Relaxed surfaces of LiV7O16 (Pm)

Miller indices refer to the conventional cell with roughly a = 12.2 Å, b = 3.6 Å, c = 6.6 Å, beta = 107.2°. A slab's termination, or an adsorbate's site, needn't be the most stable one. Unless it was free, the lattice is the bulk crystal's, which may come from another functional.

A (100) slab (2 Li, 32 O and 14 V atoms, net moment 8 μB), relaxed in r2SCAN with the first 16 atoms held:
48
Lattice="6.5304 0 0 0 7.1606 0 0 0 26.1517" pbc="T T F"
V 0.458 1.79 11.231
V 0.458 5.37 11.231
O 2.419 1.79 11.826
O 2.419 5.37 11.826
O 0.322 1.79 13.093
O 0.322 5.37 13.093
V 2.327 1.79 13.505
V 2.327 5.37 13.505
O 4.194 1.79 13.878
O 4.194 5.37 13.878
O 2.243 0 14.025
O 2.243 3.58 14.025
V 5.71 1.79 14.558
V 5.71 5.37 14.558
O 6.019 0 14.981
O 6.019 3.58 14.981
O 2.453 0 7.262
O 0.599 3.58 7.608
Li 5.232 3.58 7.616
Li 4.493 0 7.669
O 6.445 0 7.896
O 4.449 1.94 8.318
O 4.449 5.22 8.318
V 1.417 0 8.507
V 1.382 3.58 9.025
O 1.576 1.693 9.363
O 1.576 5.467 9.363
O 3.432 0 9.832
V 3.794 1.786 9.82
O 3.142 3.58 9.804
V 3.794 5.374 9.82
O 0.479 3.58 10.654
O 5.08 1.884 10.878
O 5.08 5.277 10.878
O 0.419 0 11.042
O 1.508 1.773 15.482
O 1.508 5.387 15.482
V 1.813 0 16.049
V 1.775 3.58 16.018
O 5.281 1.825 16.513
O 5.281 5.335 16.513
O 3.291 3.58 16.636
O 3.315 0 16.722
V 5.359 0 16.872
V 5.291 3.58 17.172
O 0.681 0 17.334
O 0.679 3.58 17.313
O 4.988 3.58 18.71

A (110) slab (3 Li, 48 O and 21 V atoms, net moment 12 μB), relaxed in r2SCAN with the first 24 atoms held:
72
Lattice="6.5304 0 0 2.8442 12.132 0 0 0 23.8909" pbc="T T F"
O 2.243 6.032 10.701
O 4.248 0.138 10.754
O 1.482 0.991 11.017
O 6.019 6.945 10.983
V 3.718 1.613 11.21
V 8.34 7.93 11.287
O 5.114 2.518 11.489
O 3.303 8.564 11.483
V 6.988 2.834 11.587
V 5.307 8.897 11.586
O 7.231 9.186 11.675
O 2.419 3.403 11.762
O 6.852 4.613 12.136
O 5.104 10.662 12.131
Li 7.316 11.027 12.244
V 2.327 5.006 12.258
O 4.194 5.363 12.368
O 9.187 11.506 12.392
V 5.71 6.013 12.569
V 4.142 12.046 12.558
O 8.051 6.897 12.842
O 3.174 1.104 12.926
O 5.282 7.87 13.142
O 0.586 1.959 13.19
O 3.477 2.09 6.708
O 2.2 7.209 7.293
O 3.585 9.636 7.543
O 5.736 7.878 7.618
O 5.305 3.692 7.734
O 7.145 10.06 7.733
O 1.004 1.944 7.852
V 3.651 3.071 7.929
O 2.298 4.345 7.941
V 8.516 8.92 7.851
V 5.302 9.652 8.083
V 7.02 3.62 8.214
O 5.178 11.601 8.649
O 6.859 5.684 8.676
V 2.219 6.158 8.742
Li 7.219 11.807 8.837
O 4.171 6.212 8.964
V 1.218 0.661 9.137
V 5.653 6.931 9.076
O 9.166 12.069 9.071
O 3.366 2.164 9.386
O 8.151 8.046 9.43
O 5.254 8.891 9.715
O 6.98 3.297 9.857
O 2.362 5.012 14.13
O 4.435 11.798 14.308
O 5.938 5.911 14.416
O 7.398 11.482 14.394
V 3.713 0.721 14.689
V 1.866 6.955 14.764
O 4.896 1.929 14.894
O 3.384 7.557 14.965
V 6.801 2.172 15.065
V 5.376 7.909 15.062
O 7.335 8.25 15.096
O 2.216 2.627 15.223
O 5.256 9.643 15.584
V 2.347 4.269 15.685
Li 7.939 10.134 15.732
V 4.483 11.173 15.937
O 0.444 0.985 16.109
O 6.781 3.77 16.054
V 5.673 5.26 16.073
O 3.967 4.513 16.237
O 1.506 5.897 16.202
O 3.006 0.166 16.338
O 5.445 6.862 16.654
O 3.13 10.672 16.704

A (001) slab (2 Li, 32 O and 14 V atoms, net moment 8 μB), relaxed in r2SCAN with the first 20 atoms held:
48
Lattice="3.5803 0 0 0 12.1637 0 0 0 25.4774" pbc="T T F"
V 1.79 6.316 11.244
O 1.79 4.335 11.425
V 0 0.351 11.496
V 1.79 9.874 11.454
O 0 10.259 11.466
V 0 3.844 11.608
O 0 6.007 11.666
O 1.79 12.023 11.846
O 1.79 8.058 11.888
O 0 2.022 11.974
O 0 4.14 13.532
O 1.79 9.901 13.503
O 0 11.896 13.661
O 1.79 6.144 13.756
V 1.79 8.274 13.924
O 0 7.752 14.002
O 1.79 1.548 14.21
Li 0 2.329 14.198
V 0 5.728 14.191
V 1.79 12.08 14.174
O 1.79 7.573 7.001
O 0 2.163 7.39
O 0 9.545 7.504
O 1.79 4.192 7.561
O 0 5.714 7.627
O 1.79 11.496 7.689
V 1.79 6.197 7.814
Li 0 0.295 7.916
V 1.79 9.869 7.91
V 0 3.66 7.993
O 1.79 6.591 9.543
O 1.79 9.622 9.585
O 0 3.582 9.656
O 0 0.4 9.903
O 0 5.533 15.911
O 1.79 8.375 15.884
O 1.79 11.637 15.885
O 0 2.359 16.176
V 1.79 8.239 17.535
V 1.79 11.751 17.619
V 0 2.142 17.745
V 0 5.689 17.661
O 0 0.121 17.916
O 1.79 6.253 17.875
O 0 7.827 18.042
O 1.79 10.098 18.069
O 1.79 1.716 18.238
O 0 4.089 18.225

A (10-1) slab (2 Li, 32 O and 14 V atoms, net moment 8 μB), relaxed in r2SCAN with the first 22 atoms held:
48
Lattice="3.5803 0 0 0 11.9355 0 0 0 28.9027" pbc="T T F"
O 0 2.368 11.683
O 1.79 6.546 11.776
Li 0 9.845 11.925
O 0 11.737 12.301
O 1.79 4.003 12.942
O 1.79 1.396 13.537
V 1.79 5.779 13.517
O 0 8.912 13.622
V 0 0.814 13.691
O 0 6.1 13.729
O 0 2.64 14.585
V 1.79 3.125 14.791
V 0 8.01 14.93
O 1.79 7.408 14.972
O 0 11.749 14.983
O 1.79 4.733 15.28
O 0 9.187 16.21
O 1.79 2.318 16.515
O 0 6.353 16.455
V 0 10.932 16.847
O 1.79 11.446 16.947
V 1.79 6.243 16.989
O 0 9.896 7.196
V 0 9.435 8.696
O 1.79 8.844 8.865
O 0 10.84 9.75
O 0 7.753 10.062
O 1.79 3.957 10.267
O 1.79 1.135 10.409
V 0 0.544 10.603
V 1.79 7.83 10.667
V 1.79 2.928 11.439
O 1.79 9.18 11.571
V 1.79 1.253 17.792
O 0 0.825 18.018
O 1.79 4.935 18.034
O 1.79 7.541 18.01
Li 0 8.337 18.114
O 0 10.166 18.616
O 1.79 2.483 19.295
V 1.79 4.26 19.812
O 1.79 11.828 19.843
O 0 4.635 20.04
V 0 11.192 20.032
V 1.79 1.673 20.981
O 0 1.082 21.102
O 0 10.186 21.235
O 1.79 3.181 21.621

A (111) slab (4 Li, 64 O and 28 V atoms, net moment 16 μB), relaxed in r2SCAN with the first 36 atoms held:
96
Lattice="7.4474 0 0 -1.5111 12.5893 0 0 0 27.0483" pbc="T T F"
V 6.906 4.078 11.45
Li -1.032 10.273 11.565
O 1.902 1.158 11.668
O 1.175 7.427 11.674
O 6.788 0.055 11.893
O 6.199 6.051 11.865
O 3.557 5.357 12.215
O 2.933 11.732 12.327
O 1.096 4.072 12.422
V 3.546 1.11 12.626
O 0.609 10.383 12.589
V 2.933 7.372 12.697
O 5.972 3.961 13.061
O 5.358 10.391 13.203
O 3.426 2.85 13.292
O 2.755 9.111 13.328
V 2.425 4.414 13.359
V 1.911 10.625 13.467
V 5.592 5.871 13.644
V 4.894 11.912 13.571
O 5.266 1.291 13.727
O 4.62 7.289 13.666
O 2.05 6.283 13.927
O 2.798 0.14 13.987
V 5.185 2.853 14.341
Li 4.694 9.048 14.456
O -0.546 6.202 14.564
O -1.33 12.523 14.558
O 4.478 4.826 14.756
O 3.556 11.42 14.783
O 1.835 4.132 15.105
O 1.212 10.507 15.218
O 6.822 2.847 15.313
O 6.335 9.158 15.48
V 0.313 12.475 15.517
V 1.211 6.147 15.588
O 2.43 1.351 6.592
O 1.588 9.172 6.795
O 1.619 6.418 7.497
O 1.604 3.67 7.855
V 2.014 8.149 7.921
V 2.473 2.061 7.995
O 3.711 8.487 8.384
O 4.223 2.321 8.482
V 1.606 5.161 8.694
O 1.456 1.234 9.058
O 0.928 8.38 9.231
Li 0.789 10.473 9.344
O 6.143 0.484 9.512
O 3.055 5.289 9.495
O 5.462 6.71 9.494
O 2.295 11.67 9.644
V 5.363 2.152 9.8
O 0.363 5.328 9.934
V 4.678 8.565 9.894
O -0.417 11.6 10.278
O 5.269 4.021 10.382
O 4.37 10.335 10.384
V 3.627 11.875 10.527
O 7.116 2.526 10.586
V 4.543 5.703 10.566
V -0.035 7.226 10.595
O 6.29 8.697 10.646
V 0.676 0.549 10.677
O 4.436 1.49 11.071
O 3.719 7.608 11.062
O 1.688 1.541 16.022
O 4.317 2.629 15.961
O 1.086 7.782 16.017
O 3.659 9.148 16.028
V 0.697 3.13 16.303
V 0.154 9.371 16.411
V 2.962 10.567 16.424
V 3.608 4.484 16.478
O 2.754 5.998 16.652
O 3.389 0.021 16.751
O 0.211 4.898 17.145
V 3.435 1.701 17.188
Li 2.846 7.888 17.207
O -0.586 11.277 17.259
O 2.515 3.264 17.541
O 1.826 9.956 17.528
O -0.211 2.078 17.623
O 4.213 11.265 17.641
O 4.971 4.794 17.651
O -0.471 8.429 17.898
O 4.39 7.885 18.362
O 4.698 1.66 18.542
V 6.449 4.951 18.49
V 5.661 11.323 18.5
V 6.353 1.836 18.969
V 5.823 8.106 19.036
O 7.068 0.221 19.48
O 6.38 6.415 19.507
O 6.52 3.497 19.598
O 5.752 9.944 19.557

A (110) slab (3 Li, 48 O and 21 V atoms, net moment 12 μB), relaxed in r2SCAN with the first 26 atoms held:
72
Lattice="6.5304 0 0 2.8442 12.132 0 0 0 24.7744" pbc="T T F"
O 7.117 3.016 10.701
O 5.282 8.926 10.653
O 2.243 6.032 11.632
O 4.248 0.138 11.685
O 1.482 0.991 11.949
O 6.019 6.945 11.914
V 3.718 1.613 12.141
V 8.34 7.93 12.219
O 5.114 2.518 12.421
O 3.303 8.564 12.414
V 6.988 2.834 12.518
V 5.307 8.897 12.517
O 7.231 9.186 12.606
O 2.419 3.403 12.694
O 6.852 4.613 13.068
O 5.104 10.662 13.063
V 2.327 5.006 13.189
Li 7.316 11.027 13.175
O 4.194 5.363 13.299
O 9.187 11.506 13.323
V 5.71 6.013 13.5
V 4.142 12.046 13.49
O 8.051 6.897 13.773
O 3.174 1.104 13.857
O 0.586 1.959 14.122
O 5.282 7.87 14.074
O 6.882 4.271 7.19
O 3.686 2.2 7.693
O 2.15 7.265 8.223
O 1.046 2.132 8.517
O 5.825 8.018 8.558
O 3.495 9.647 8.625
V 7.009 3.825 8.686
V 8.405 8.995 8.813
O 7.088 10.205 8.785
V 3.657 3.118 8.98
O 2.381 4.454 8.982
O 5.218 3.762 9.166
V 5.231 9.923 9.156
O 6.882 5.729 9.599
V 2.224 6.223 9.637
O 5.004 11.749 9.588
Li 4.234 0 9.699
O 6.191 0.413 9.902
O 4.161 6.392 9.859
V 5.685 7.035 9.938
V 1.115 1.059 9.999
O 3.24 2.074 10.366
O 8.104 8.076 10.376
O 2.303 4.889 15.044
O 7.172 11.299 15.129
O 5.993 5.821 15.331
O 4.067 12.107 15.494
V 3.815 0.678 15.576
V 1.796 6.788 15.707
V 0.595 1.882 15.842
O 3.323 7.365 15.936
O 5.209 1.509 15.967
V 5.287 7.708 16.033
O 7.25 8.076 16.085
O 2.405 2.256 16.175
Li 7.133 9.928 16.424
V 2.44 4.068 16.623
O 5.093 9.494 16.556
O 6.934 3.456 16.848
V 4.609 11.143 16.914
V 5.867 5.064 16.974
O 4.076 4.317 17.067
O 1.442 5.677 17.129
O 6.04 12.089 17.238
O 5.444 6.639 17.573
O 3.544 11.282 18.088

A (40-1) slab (4 Li, 64 O and 28 V atoms, net moment 16 μB), relaxed in r2SCAN with the first 39 atoms held:
96
Lattice="3.5803 0 0 0 25.2529 0 0 0 26.5187" pbc="T T F"
O 0 10.26 11.216
O 1.79 22.698 11.181
V 0 7.725 11.365
V 1.79 10.728 11.449
O 1.79 12.387 11.358
O 1.79 18.739 11.427
O 0 20.887 11.361
O 0 24.705 11.427
O 0 6.093 11.461
V 1.79 20.413 11.629
V 0 23.126 11.607
O 1.79 8.224 11.702
V 1.79 16.922 11.994
V 0 4.152 12.071
O 1.79 14.906 12.366
O 0 16.974 12.376
O 1.79 4.415 12.524
O 0 2.305 12.686
O 1.79 20.652 13.244
O 0 8.251 13.329
O 1.79 10.386 13.275
O 0 22.936 13.334
V 1.79 8.415 13.83
Li 0 20.795 14.011
O 0 4.458 14.213
O 1.79 16.897 14.178
V 0 1.923 14.363
V 1.79 4.927 14.447
O 1.79 6.585 14.355
O 1.79 12.937 14.425
O 0 15.086 14.359
O 0 18.903 14.424
O 0 0.291 14.459
V 1.79 14.611 14.626
V 0 17.324 14.604
O 1.79 2.422 14.7
V 1.79 11.12 14.992
V 0 23.603 15.069
O 1.79 9.104 15.363
O 0 19.924 7.404
O 1.79 22.043 7.382
O 0 9.261 7.5
V 1.79 19.903 7.928
O 0 5.144 8.048
O 0 15.937 7.965
Li 0 7.088 8.112
O 0 1.462 8.205
O 1.79 3.091 8.165
O 1.79 18.155 8.253
O 0 11.972 8.357
O 1.79 14.179 8.421
V 1.79 16.379 8.439
O 1.79 24.6 8.441
V 0 13.626 8.477
V 0 3.592 8.568
V 1.79 1.036 8.667
V 0 9.974 8.934
V 1.79 22.72 8.854
O 1.79 20.658 9.421
O 0 22.833 9.361
O 1.79 10.246 9.496
O 0 8.097 9.686
O 1.79 16.156 10.244
O 1.79 1.253 10.268
O 0 3.597 10.263
O 0 14.006 10.259
V 1.79 14.213 10.864
Li 0 1.285 11.111
O 0 11.331 15.512
O 1.79 23.988 15.577
O 0 21.776 15.863
O 1.79 4.648 16.258
O 1.79 14.747 16.274
O 0 17.074 16.299
O 0 2.476 16.369
V 1.79 2.687 16.925
Li 0 14.725 17.127
O 1.79 10.906 17.218
O 1.79 18.743 17.268
V 1.79 24.446 17.34
V 0 11.35 17.393
O 0 23.971 17.357
O 1.79 0.86 17.528
O 1.79 7.384 17.605
V 0 18.439 17.628
V 0 21.906 17.555
V 1.79 5.494 17.911
O 0 12.839 18
O 1.79 22.47 18.022
O 0 9.594 18.244
O 0 20.381 18.157
O 0 5.49 18.303
O 1.79 3.437 18.371
V 1.79 8.898 18.379
O 0 17.619 18.962
O 1.79 8.582 19.916

A (011) slab (4 Li, 64 O and 28 V atoms, net moment 16 μB), relaxed in r2SCAN with the first 38 atoms held:
96
Lattice="7.4474 0 0 -3.2323 11.7264 0 0 0 27.7052" pbc="T T F"
O 1.175 9.239 11.522
O 3.841 0.603 11.68
O -0.461 4.273 11.92
O -1.248 7.953 12.046
V -0.541 5.939 12.13
O 1.143 0.762 12.273
V 0.679 2.327 12.255
V 5.143 1.054 12.471
O 4.519 3.222 12.456
V 2.933 9.438 12.527
O 3.557 7.366 12.556
O 2.755 11.279 12.71
O 1.902 3.162 13.061
O 1.096 6.172 13.074
O 4.62 9.597 13.487
O 6.788 2.149 13.551
O -1.476 6.222 13.721
V -1.856 8.217 13.815
Li -2.753 11.496 13.818
V 2.425 6.734 13.897
V 3.546 3.352 14.002
O 2.05 8.686 13.988
O 4.444 1.371 14.197
O 3.426 5.203 14.219
O -0.546 8.765 14.625
O 2.12 0.129 14.783
O 5.266 3.798 15.024
O 4.478 7.478 15.15
V 5.185 5.464 15.234
O 6.869 0.287 15.376
V 6.405 1.852 15.358
V 3.422 0.579 15.575
O 2.798 2.747 15.56
V 1.211 8.964 15.63
O 1.835 6.892 15.66
O 1.034 10.805 15.813
O 0.181 2.688 16.164
O -0.625 5.697 16.177
O 1.52 9.663 6.419
Li 4.128 1.541 7.438
O 2.15 7.112 7.421
V 2.174 8.873 7.629
O 2.543 2.351 7.936
O 3.789 9.541 8.051
O 5.793 1.24 8.165
O 1.456 4.865 8.713
O 1.078 8.674 8.985
V 1.605 6.579 9.088
V 2.216 3.334 9.217
V 6.772 1.717 9.376
O 6.191 3.546 9.41
O -2.008 7.932 9.539
V -2.757 10.045 9.52
O -3.068 11.694 9.623
O 3.008 6.729 9.952
O -1.052 10.164 10
O 3.604 3.659 10.053
O 1.074 2.466 10.272
O 0.326 6.74 10.406
V -0.026 8.651 10.577
Li 2.206 0.149 10.837
V 4.535 7.344 10.827
O 3.815 9.336 10.847
V 5.347 3.845 10.875
O 6.138 1.795 11.092
O 5.232 5.679 11.102
O 2.719 9.071 16.714
O 5.139 1.692 16.768
O 4.312 5.605 16.86
V 3.546 7.515 16.896
V 1.777 2.732 17.114
O 1.762 4.579 17.091
V 0.703 6.097 17.12
Li 3.27 10.934 17.091
O 2.747 1.005 17.229
O 0.11 7.969 17.769
O 4.896 8.058 18.123
V 3.366 4.965 18.201
V 4.366 1.132 18.316
O 2.485 6.562 18.27
O -2.561 11.498 18.281
O 3.264 3.235 18.35
O 1.76 11.395 18.393
O -0.197 5.303 18.64
O 0.628 2.585 18.751
V -1.113 8.273 18.966
O 5.535 1.979 19.492
O 4.685 5.123 19.54
O 2.916 0.704 19.617
V -1.756 11.555 19.675
O -1.204 9.822 19.815
V -1.138 5.324 19.98
V -0.334 2.302 20.052
O -1.019 7.071 20.314
O 0.384 0.844 20.775
O -0.516 3.891 20.903

A (101) slab (3 Li, 48 O and 21 V atoms, net moment 12 μB), relaxed in r2SCAN with the first 35 atoms held:
72
Lattice="3.5803 0 0 0 15.4514 0 0 0 30.3581" pbc="T T F"
Li 0 6.483 12.179
O 0 10.081 12.363
O 1.79 5.774 12.505
O 0 3.891 12.734
O 1.79 15.115 12.657
V 1.79 13.261 12.769
V 1.79 4.266 13.129
O 0 13.149 13.28
O 1.79 2.001 13.393
O 1.79 11.52 13.733
O 0 7.344 13.914
V 0 11.145 14.097
V 1.79 0.681 14.434
O 0 0.235 14.714
O 1.79 4.477 14.802
O 1.79 14.115 15.137
O 0 9.625 15.167
V 0 7.903 15.402
O 0 12.191 15.74
V 0 13.91 15.703
O 1.79 7.593 15.92
O 1.79 1.636 16.081
O 0 5.826 16.284
V 1.79 5.469 16.427
Li 0 10.801 17.078
O 0 14.399 17.262
O 1.79 10.092 17.404
O 1.79 3.982 17.556
O 0 8.209 17.633
V 1.79 2.128 17.668
V 1.79 8.583 18.028
O 0 2.015 18.179
O 1.79 6.319 18.292
O 1.79 0.387 18.632
O 0 11.662 18.813
O 1.79 0.69 7.324
Li 0 1.392 7.587
O 1.79 12.702 8.315
O 0 14.538 8.297
V 1.79 14.865 8.401
O 1.79 6.696 8.723
O 0 2.796 8.915
V 0 6.603 9.34
V 1.79 11.789 9.667
O 1.79 0.128 9.948
O 0 11.387 9.898
O 1.79 9.834 10.067
O 0 5.176 10.197
V 0 3.26 10.455
O 0 7.791 10.569
V 0 9.686 10.772
O 1.79 3.184 11.005
O 1.79 12.879 11.127
O 0 1.498 11.343
V 1.79 1.097 11.521
V 0 0.036 19.177
V 1.79 5.073 19.434
O 0 4.598 19.618
O 1.79 8.924 19.764
O 1.79 3.023 20.011
O 0 13.97 20.025
V 0 12.175 20.305
O 0 1.052 20.609
V 0 2.849 20.604
O 1.79 6.031 20.935
O 1.79 11.917 20.92
V 1.79 9.882 21.206
O 0 10.432 21.316
O 0 3.277 22.113
O 1.79 8.648 22.41
V 1.79 6.818 22.503
O 0 6.605 22.97

A (210) slab (4 Li, 64 O and 28 V atoms, net moment 16 μB), relaxed in r2SCAN with the first 41 atoms held:
96
Lattice="6.5304 0 0 2.8442 13.625 0 0 0 27.9508" pbc="T T F"
O 5.282 7.478 11.533
O 5.114 0.831 11.635
O 2.657 11.186 11.72
V 0.458 1.112 11.809
O 2.243 4.43 11.755
V 4.142 11.667 12.016
O 2.419 1.619 12.122
O 6.019 5.243 12.257
O 6.018 12.726 12.671
O 6.852 2.696 12.788
V 1.809 6.12 12.798
V 2.327 3.047 13.004
O 3.303 6.685 13.147
O 3.43 13.488 13.141
O 4.194 3.364 13.2
V 5.307 6.982 13.331
O 7.092 10.455 13.372
O 7.231 7.238 13.489
V 5.71 3.943 13.558
O 4.327 11.215 13.841
O 1.521 4.73 14.044
V 6.563 11.769 14.184
O 5.104 8.553 14.301
Li 7.316 8.878 14.502
O 5.282 5.596 14.579
O 7.958 12.575 14.681
O 2.243 2.549 14.8
O 2.657 9.304 14.765
V 3.302 12.856 14.855
V 4.142 9.785 15.062
O 5.263 13.362 15.168
O 6.019 3.361 15.303
O 6.018 10.845 15.717
O 0.322 0.815 15.834
V 1.809 4.239 15.844
V 2.327 1.165 16.05
O 4.194 1.483 16.246
O 3.303 4.803 16.193
O 3.43 11.606 16.187
V 5.307 5.1 16.377
O 7.092 8.573 16.418
O 3.528 1.709 6.944
O 0.948 1.52 7.824
O 5.029 12.606 8.111
O 5.285 3.111 8.346
V 3.66 2.394 8.36
Li 6.992 12.914 8.438
O 8.987 12.923 8.54
O 2.297 3.62 8.681
V 6.992 2.874 8.77
O 2.206 6.536 8.763
V 3.926 13.538 8.835
O 5.733 7.123 9.26
O 3.42 1.159 9.534
O 6.878 4.721 9.69
O 3.547 8.798 9.722
V 1.954 8.054 9.782
V 2.232 5.167 9.857
O 7.131 9.19 9.987
O 4.161 5.167 10.126
O 0.431 2.059 10.198
V 5.283 8.757 10.253
O 6.959 12.403 10.309
V 5.654 5.837 10.393
O 4.258 13.262 10.738
O 1.615 6.745 11.045
V 3.667 0.061 11.205
O 5.097 10.438 11.268
Li 7.272 10.739 11.351
V 5.697 2.06 16.582
O 7.239 5.347 16.586
O 4.38 9.327 16.804
O 1.579 2.744 17.168
V 6.533 9.91 17.184
O 5.031 6.616 17.32
Li 6.994 7.055 17.493
O 5.333 3.629 17.67
O 7.918 10.735 17.697
O 2.363 0.469 17.804
V 3.312 10.776 17.96
O 5.874 1.244 18.313
O 5.158 11.349 18.282
V 4.574 7.984 18.521
O 6.087 8.782 18.728
O 3.304 9.341 18.912
V 1.82 2.158 19.003
V 5.188 12.919 19.062
O 3.165 12.261 19.223
O 3.36 2.662 19.427
V 5.317 2.756 19.381
O 6.807 12.954 19.641
V 5.703 0.029 19.691
O 7.185 3.17 19.704
O 4.335 7.087 19.803
O 1.489 0.67 20.022
O 5.479 1.296 20.776

A (102) slab (4 Li, 64 O and 28 V atoms, net moment 16 μB), relaxed in r2SCAN with the first 43 atoms held:
96
Lattice="3.5803 0 0 0 27.0325 0 0 0 28.0515" pbc="T T F"
O 1.79 8.365 11.572
O 0 6.363 11.816
O 0 17.123 11.943
V 1.79 23.149 11.888
V 0 8.06 12.091
O 1.79 24.993 12.114
O 1.79 14.142 12.296
O 0 22.946 12.371
O 1.79 21.263 12.521
V 0 20.828 12.811
Li 0 4.754 12.881
O 0 2.104 12.956
O 1.79 11.116 13.039
O 1.79 3.997 13.073
O 1.79 0.126 13.262
V 1.79 2.4 13.413
V 0 17.402 13.507
O 0 19.139 13.588
O 0 8.259 13.713
O 0 15.2 13.998
O 1.79 17.004 13.961
V 1.79 25.672 14.046
V 1.79 14.823 14.074
O 0 25.182 14.242
O 1.79 23.56 14.372
O 0 21.558 14.617
O 0 5.286 14.743
V 1.79 11.312 14.689
O 1.79 13.156 14.915
V 0 23.255 14.891
O 1.79 2.305 15.097
O 0 11.109 15.171
O 1.79 9.426 15.321
V 0 8.991 15.612
Li 0 19.949 15.681
O 0 17.299 15.757
O 1.79 26.312 15.839
O 1.79 19.192 15.873
O 1.79 15.321 16.062
V 1.79 17.596 16.213
V 0 5.565 16.307
O 0 7.302 16.388
O 0 23.454 16.514
O 1.79 26.531 6.97
O 1.79 23.385 7.375
Li 0 0.246 7.552
V 1.79 25.232 7.986
O 0 25.034 8.142
O 0 21.658 8.396
V 1.79 22.176 8.557
O 1.79 20.224 8.847
O 0 1.591 8.987
O 0 18.208 9.076
V 0 19.799 9.345
O 1.79 26.05 9.64
O 1.79 5.699 9.711
O 1.79 15.573 10.045
Li 0 16.528 10.045
O 1.79 22.971 10.073
V 0 5.432 10.179
O 1.79 11.632 10.307
O 0 13.637 10.266
V 0 1.935 10.567
V 1.79 14.029 10.611
O 0 3.733 10.652
O 0 20.093 10.979
O 1.79 1.671 11.112
O 0 0.044 11.242
V 1.79 26.594 11.236
O 0 9.866 11.351
V 1.79 10.431 11.36
V 1.79 2.947 16.78
O 1.79 5.102 16.844
O 0 3.479 16.871
V 1.79 13.893 16.981
O 1.79 11.774 17.115
O 0 13.39 17.061
O 0 9.7 17.309
O 0 20.744 17.481
V 1.79 26.553 17.49
O 1.79 1.48 17.621
V 0 11.414 17.659
O 1.79 17.621 17.961
O 1.79 24.718 18.14
O 0 26.28 18.122
V 0 24.18 18.193
O 1.79 14.603 18.6
V 0 20.859 19.065
O 0 11.543 19.225
O 0 22.841 19.211
V 1.79 18.444 19.514
O 0 18.96 19.599
O 1.79 20.526 19.664
V 1.79 15.223 20.26
O 1.79 17.058 20.529
O 0 14.946 20.678

A (11-1) slab (4 Li, 64 O and 28 V atoms, net moment 16 μB), relaxed in r2SCAN with the first 36 atoms held:
96
Lattice="7.4474 0 0 2.494 11.6721 0 0 0 27.837" pbc="T T F"
O 5.987 1.532 11.806
O 3.426 7.38 11.759
O 6.788 4.258 11.927
V 3.546 5.538 12.042
O 4.478 9.821 12.051
V 8.659 11.381 12.12
V 5.185 7.901 12.668
O 9.283 9.391 12.699
Li 0.479 2.035 12.818
O 4.444 3.68 12.757
O 5.266 6.24 12.909
O 0.404 0.116 13.003
O 6.822 8.377 13.516
O 2.12 2.639 13.652
V 6.405 4.453 13.748
O 2.798 5.369 13.705
V 3.87 10.546 13.686
O 7.776 11.044 13.728
O 4.251 8.598 14.126
O 6.869 2.949 14.182
V 8.151 9.138 14.16
V 3.422 3.283 14.295
O 7.628 5.472 14.303
O 5.18 11.289 14.321
O 4.266 1.9 14.924
O 1.705 7.747 14.877
O 5.067 4.626 15.045
V 4.444 0.076 15.237
V 1.825 5.906 15.16
O 2.757 10.189 15.169
V 3.464 8.269 15.786
O 7.562 9.759 15.817
Li 6.205 2.403 15.935
O 2.723 4.048 15.875
O 3.544 6.608 16.026
O 6.131 0.484 16.121
O 7.869 2.745 6.472
O 4.248 8.198 6.801
O 6.101 4.361 7.654
O 3.515 10.617 7.65
V 7.381 3.074 7.933
V 4.516 9.157 8.022
O 7.454 1.27 8.642
O 5.554 6.912 8.589
O 1.274 3.721 8.818
O 6.179 9.447 8.764
V 5.764 5.304 9.127
V 3.093 11.458 9.138
Li 2.345 2.003 9.627
V 7.015 7.719 9.596
O 3.764 8.947 9.607
O 2.136 0.006 9.838
O 6.434 3.336 9.806
O 7.275 5.822 9.849
O 8.644 8.186 10.121
O 4.004 2.364 10.306
O 4.583 5.032 10.381
O 9.528 10.774 10.429
V 5.667 10.153 10.567
V 8.144 3.996 10.694
O 6.079 8.287 11.011
V 2.557 8.847 11.024
O 1.222 2.519 11.114
V 5.25 2.94 11.14
O 2.03 5.007 11.248
O 6.984 10.92 11.171
O 7.952 2.827 16.637
O 5.057 8.769 16.574
O 8.395 5.944 16.741
V 4.641 4.733 16.837
V 9.499 10.851 16.79
O 6.025 11.449 16.853
O 5.13 3.282 17.31
V 6.308 9.544 17.339
O 2.421 8.959 17.438
V 1.686 3.513 17.455
O 5.848 5.774 17.611
O 3.435 11.574 17.704
O 7.24 8.114 18.033
O 3.259 4.939 18.069
V 7.526 6.018 18.189
O 8.213 10.668 18.245
V 2.542 0.23 18.336
O 2.45 2.196 18.259
O 8.119 4.424 18.709
O 5.559 10.104 18.799
V 8.742 8.686 18.9
O 8.87 6.852 19.371
V 2.931 5.668 19.691
O 3.816 0.61 19.792
V 7.746 11.207 19.874
Li 3.401 2.616 20.002
O 4.149 6.614 20.088
O 8.152 9.474 20.384
O 6.406 0.435 20.453
O 2.899 4.357 20.688
